Relaxed point defects in CsInI2 (P21/m)

Each is one defect in a periodic cell, named by the atoms that it adds and removes. Nearby atoms may have rearranged, and its site needn't be the most stable one. Unless it was free, the lattice is the bulk crystal's, which may come from another functional.

One I vacancy (Cs16I31In16, net moment 1 μB), relaxed in r2SCAN+rVV10:
63
Lattice="7.2513 -10.5765 6.767 0 21.1529 0 2.0854 -10.5765 20.6785" pbc="T T T"
In 1.205 6.648 1.496
In 1.205 17.156 1.496
In 1.192 1.325 1.575
In 1.243 11.902 1.577
Cs 1.107 -1.329 4.528
Cs 1.107 3.98 4.528
Cs 1.119 9.241 4.591
Cs 1.119 14.563 4.591
I 3.799 11.902 5.214
I 3.756 -3.911 5.291
I 3.755 1.325 5.301
I 3.756 6.562 5.291
I 6.02 -6.488 8.161
I 6.056 -1.362 8.194
I 6.056 4.013 8.194
I 6.02 9.138 8.161
Cs 3.503 11.902 8.925
Cs 3.318 -3.928 9.087
Cs 3.442 1.325 9.088
Cs 3.318 6.579 9.087
In 3.307 -1.355 12.103
In 3.307 4.006 12.103
I 5.733 -3.978 12.21
I 5.791 1.325 12.228
I 5.733 6.628 12.21
I 1.638 11.902 12.278
In 4.379 -7.462 12.579
In 4.379 10.113 12.579
I 7.876 -11.703 14.997
I 7.876 -6.799 14.997
I 8.061 -1.263 15.097
I 8.061 3.914 15.097
In 5.697 -9.251 15.155
I 3.529 -1.356 15.194
I 3.529 4.007 15.194
I 3.392 -6.443 15.252
In 5.885 -3.909 15.284
In 5.901 1.325 15.275
In 5.885 6.56 15.284
I 3.392 9.094 15.252
Cs 5.776 -11.828 18.303
Cs 5.776 -6.674 18.303
Cs 5.984 -1.283 18.362
Cs 5.984 3.934 18.362
I 8.419 -14.399 18.99
I 8.419 -4.103 18.99
I 8.478 -9.251 19.058
I 3.204 -3.905 19.105
I 3.204 6.556 19.105
I 3.08 -9.251 19.214
I 3.233 1.325 19.175
I 5.389 -11.765 22.057
I 5.389 -6.737 22.057
I 5.469 -1.272 22.094
I 5.469 3.923 22.094
Cs 7.994 -14.435 22.723
Cs 7.994 -4.067 22.723
Cs 8.162 -9.251 22.792
Cs 8.16 1.325 22.772
In 7.983 -17.126 25.757
In 8.012 -11.877 25.803
In 8.012 -6.625 25.803
In 7.983 -1.377 25.757
